Relaxed structures: R-3m SrSn2As2(0001) on P42/mnm MoO2(100)

6 cells of SrSn2As2(0001) on 7 of MoO2(100), with [10-10] along [012]; the film is strained by +2.4% and −2.3% in the plane and +0.2% along its normal. The learned potential PET-MAD placed the film on the substrate, for up to three pairs of terminations. DFT then relaxed up to 6 Å on each side of the interface, with the rest of the substrate held and the rest of the film rigid, and the same atoms of each slab alone.

The interface (24 As, 35 Mo, 70 O, 24 Sn and 12 Sr atoms), relaxed in r2SCAN+rVV10:
165
Lattice="-5.4114 4.912 0 -8.1171 -9.8239 0 0 0 44.8" pbc="T T F"
O -12.181 -4.741 6.969
O -9.476 -4.74 6.969
O -6.77 -4.74 6.969
O -4.064 -4.74 6.969
O -6.77 0.171 6.969
O -4.064 0.171 6.969
O -1.359 0.171 6.969
Mo -8.121 -9.805 8.309
Mo -10.827 -4.893 8.309
Mo -8.121 -4.893 8.309
Mo -5.415 -4.893 8.309
Mo -8.121 0.019 8.309
Mo -5.415 0.019 8.309
Mo -2.71 0.019 8.309
O -12.177 -6.048 9.181
O -9.471 -6.048 9.181
O -6.766 -6.048 9.181
O -9.471 -1.136 9.181
O -6.766 -1.136 9.181
O -4.06 -1.136 9.181
O -1.354 -1.136 9.181
O -8.117 -8.427 9.553
O -10.822 -3.515 9.553
O -8.117 -3.515 9.553
O -5.411 -3.515 9.553
O -8.117 1.397 9.553
O -5.411 1.397 9.553
O -2.705 1.397 9.553
Mo -9.471 -7.381 10.725
Mo -6.765 -7.381 10.725
Mo -9.471 -2.469 10.725
Mo -6.765 -2.469 10.725
Mo -4.059 -2.469 10.725
Mo -6.765 2.443 10.725
Mo -4.059 2.443 10.725
O -10.824 -6.293 11.729
O -8.118 -6.293 11.729
O -5.412 -6.293 11.729
O -8.118 -1.381 11.729
O -5.412 -1.381 11.729
O -2.707 -1.381 11.729
O -5.412 3.531 11.729
O -12.175 -3.844 12.05
O -9.47 -3.844 12.05
O -6.764 -3.844 12.05
O -4.058 -3.844 12.05
O -6.764 1.068 12.05
O -4.058 1.068 12.05
O -1.353 1.068 12.05
Mo -10.823 -4.912 13.142
Mo -8.117 -4.912 13.142
Mo -5.411 -4.912 13.142
Mo -8.117 0 13.142
Mo -5.411 0 13.142
Mo -2.706 0 13.142
Mo 0 0 13.142
O -12.171 -6.017 14.18
O -9.482 -6.019 14.188
O -6.751 -6.014 14.185
O -9.482 -1.101 14.185
O -6.747 -1.093 14.202
O -4.067 -1.099 14.182
O -1.349 -1.105 14.199
O -10.819 -3.595 14.547
O -8.118 -8.422 14.629
O -5.41 -3.58 14.551
O -8.113 -3.506 14.623
O -2.713 1.314 14.55
O -8.131 1.358 14.573
O -5.408 1.37 14.595
Mo -9.605 -7.351 15.562
Mo -6.63 -7.343 15.565
Mo -9.59 -2.427 15.569
Mo -6.64 -2.423 15.572
Mo -4.119 -2.43 15.562
Mo -6.794 2.475 15.554
Mo -3.977 2.478 15.563
O -8.119 -6.297 16.614
O -8.116 -1.37 16.648
O -10.84 -6.179 16.676
O -5.41 -6.169 16.69
O -5.395 -1.267 16.704
O -2.722 -1.319 16.672
O -5.403 3.576 16.662
O -9.483 -3.657 17.22
O -4.054 -3.656 17.208
O -12.169 -3.627 17.23
O -6.755 -3.633 17.22
O -1.376 1.244 17.224
O -6.787 1.269 17.198
O -4.041 1.276 17.227
Mo -13.518 -4.91 17.928
Mo -8.116 -4.931 17.866
Mo -8.119 -0.003 17.917
Mo -10.843 -4.893 17.973
Mo -5.407 -4.867 17.981
Mo -2.72 -0.016 17.956
Mo -5.408 0.057 17.974
O -9.432 -5.325 19.236
O -12.193 -5.16 19.329
O -6.821 -5.108 19.292
O -1.348 -0.407 19.27
O -4.054 -0.27 19.338
O -9.452 -0.244 19.327
O -6.785 -0.204 19.312
Sn -8.691 -8.731 21.736
Sn -3.325 -2.233 21.662
Sn -4.686 1.901 21.691
Sn -5.979 -5.561 21.842
Sn -7.445 -1.461 21.762
Sn -10.082 -4.612 21.862
As -2.875 0.229 23.065
As -6.927 1.019 23.095
As -8.299 -6.289 23.24
As -12.384 -5.504 23.188
As -5.547 -3.051 23.163
As -9.619 -2.222 23.378
Sr -5.136 -0.612 25.033
Sr -6.526 3.463 25.042
Sr -10.574 -7.174 25.061
Sr -7.808 -3.894 25.115
Sr -11.926 -3.08 25.113
Sr -9.175 0.225 25.096
As -8.769 -8.829 27.143
As -6.063 -5.554 27.143
As -10.121 -4.735 27.143
As -3.357 -2.279 27.143
As -7.416 -1.461 27.143
As -4.71 1.814 27.143
Sn -8.317 -6.361 28.499
Sn -12.376 -5.542 28.499
Sn -5.611 -3.086 28.499
Sn -9.67 -2.267 28.499
Sn -2.906 0.189 28.499
Sn -6.964 1.007 28.499
Sn -10.579 -7.21 30.745
Sn -7.873 -3.936 30.745
Sn -11.932 -3.117 30.745
Sn -5.168 -0.661 30.745
Sn -9.226 0.158 30.745
Sn -6.521 3.432 30.745
As -8.777 -8.839 32.104
As -6.071 -5.564 32.104
As -10.13 -4.746 32.104
As -3.366 -2.29 32.104
As -7.424 -1.471 32.104
As -4.718 1.803 32.104
Sr -8.342 -6.41 34.075
Sr -12.401 -5.591 34.075
Sr -5.637 -3.135 34.075
Sr -9.695 -2.316 34.075
Sr -2.931 0.14 34.075
Sr -6.989 0.958 34.075
As -10.613 -7.252 36.002
As -7.907 -3.978 36.002
As -11.966 -3.159 36.002
As -5.202 -0.703 36.002
As -9.26 0.116 36.002
As -6.555 3.39 36.002
Sn -8.821 -8.897 37.387
Sn -6.115 -5.622 37.387
Sn -10.174 -4.804 37.387
Sn -3.41 -2.348 37.387
Sn -7.468 -1.529 37.387
Sn -4.763 1.746 37.387

The strained slab of R-3m SrSn2As2(0001) alone (24 As, 24 Sn and 12 Sr atoms), relaxed in r2SCAN+rVV10:
60
Lattice="-5.4114 4.912 0 -8.1171 -9.8239 0 0 0 28.8" pbc="T T F"
Sn -8.716 -8.775 6.588
Sn -6.01 -5.501 6.588
Sn -10.068 -4.682 6.588
Sn -3.304 -2.226 6.588
Sn -7.363 -1.408 6.588
Sn -4.657 1.867 6.588
As -8.27 -6.328 7.981
As -12.329 -5.509 7.981
As -5.564 -3.053 7.981
As -9.623 -2.235 7.981
As -2.859 0.221 7.981
As -6.917 1.04 7.981
Sr -10.542 -7.172 9.943
Sr -7.836 -3.898 9.943
Sr -11.895 -3.079 9.942
Sr -5.131 -0.623 9.942
Sr -9.189 0.196 9.943
Sr -6.483 3.47 9.943
As -8.758 -8.835 11.921
As -6.052 -5.56 11.921
As -10.111 -4.741 11.921
As -3.347 -2.285 11.921
As -7.405 -1.467 11.921
As -4.7 1.808 11.921
Sn -8.307 -6.367 13.276
Sn -12.365 -5.548 13.276
Sn -5.601 -3.092 13.276
Sn -9.659 -2.273 13.276
Sn -2.895 0.183 13.276
Sn -6.954 1.001 13.276
Sn -10.569 -7.216 15.523
Sn -7.863 -3.942 15.523
Sn -11.922 -3.123 15.523
Sn -5.157 -0.667 15.523
Sn -9.216 0.152 15.523
Sn -6.51 3.426 15.523
As -8.767 -8.845 16.882
As -6.061 -5.571 16.882
As -10.119 -4.752 16.882
As -3.355 -2.296 16.882
As -7.414 -1.477 16.882
As -4.708 1.797 16.882
Sr -8.332 -6.416 18.853
Sr -12.39 -5.597 18.853
Sr -5.626 -3.141 18.853
Sr -9.685 -2.322 18.853
Sr -2.921 0.134 18.853
Sr -6.979 0.952 18.853
As -10.603 -7.258 20.78
As -7.897 -3.984 20.78
As -11.955 -3.165 20.78
As -5.191 -0.709 20.78
As -9.25 0.11 20.78
As -6.544 3.384 20.78
Sn -8.81 -8.903 22.165
Sn -6.105 -5.628 22.165
Sn -10.163 -4.81 22.165
Sn -3.399 -2.354 22.165
Sn -7.458 -1.535 22.165
Sn -4.752 1.74 22.165
